Relaxed point defects in CaPtGa5 (P4/mmm)

Each is one defect in a periodic cell, named by the atoms that it adds and removes. Nearby atoms may have rearranged, and its site needn't be the most stable one. Unless it was free, the lattice is the bulk crystal's, which may come from another functional.

One Ga vacancy (Ca8Ga39Pt8), relaxed in r2SCAN:
55
Lattice="0 -8.7349 6.8005 -8.7349 0 6.8005 -17.4697 -17.4697 13.6011" pbc="T T T"
Ga -2.18 -4.352 4.788
Ga -4.367 -2.184 4.768
Ga -2.235 -6.551 6.706
Ca -4.365 -8.743 6.812
Ga -6.533 -6.551 6.804
Ga -6.563 -2.183 6.801
Ga -8.735 -10.87 8.816
Ga -4.367 -10.919 8.832
Ga -10.898 -8.728 8.832
Ga -6.571 -8.728 8.832
Ga -8.735 -6.551 8.831
Ga -10.898 -4.374 8.832
Pt -8.735 -13.001 10.208
Pt -13.09 -8.734 10.194
Pt -8.735 -8.701 10.237
Pt -4.38 -8.734 10.194
Pt -13.09 -4.369 10.194
Ga -10.929 -13.053 11.576
Ga -6.54 -13.053 11.576
Ga -13.102 -10.919 11.569
Ga -8.735 -10.88 11.604
Ga -10.915 -8.751 11.589
Ga -6.555 -8.751 11.589
Ga -13.081 -6.551 11.586
Ga -8.735 -6.551 11.644
Ga -15.235 -15.286 13.506
Ca -13.104 -17.478 13.613
Ga -10.937 -15.286 13.605
Ca -8.735 -13.151 13.56
Ca -13.104 -13.094 13.613
Ga -15.298 -10.919 13.601
Ga -10.906 -10.918 13.601
Ca -17.47 -17.425 13.682
Ca -17.47 -13.147 13.682
Ga -17.47 -19.702 15.616
Ga -13.102 -19.653 15.632
Ga -12.986 -15.286 15.634
Ga -19.627 -17.28 15.68
Ga -15.312 -17.28 15.68
Ga -19.627 -13.292 15.68
Ga -15.312 -13.292 15.68
Pt -17.47 -21.871 17.037
Pt -17.47 -17.571 17.009
Ga -17.47 -15.286 17.941
Ga -15.289 -21.821 18.389
Ga -17.47 -19.692 18.405
Ga -19.664 -17.519 18.377
Ga -15.275 -17.519 18.377
Ga -21.859 -15.286 18.386
Ca -21.835 -21.829 20.414
Ga -19.641 -19.654 20.402
Ca -17.47 -17.421 20.36
Ga -21.954 -24.021 22.434
Ga -24.041 -21.844 22.433
Pt -21.85 -21.838 23.795
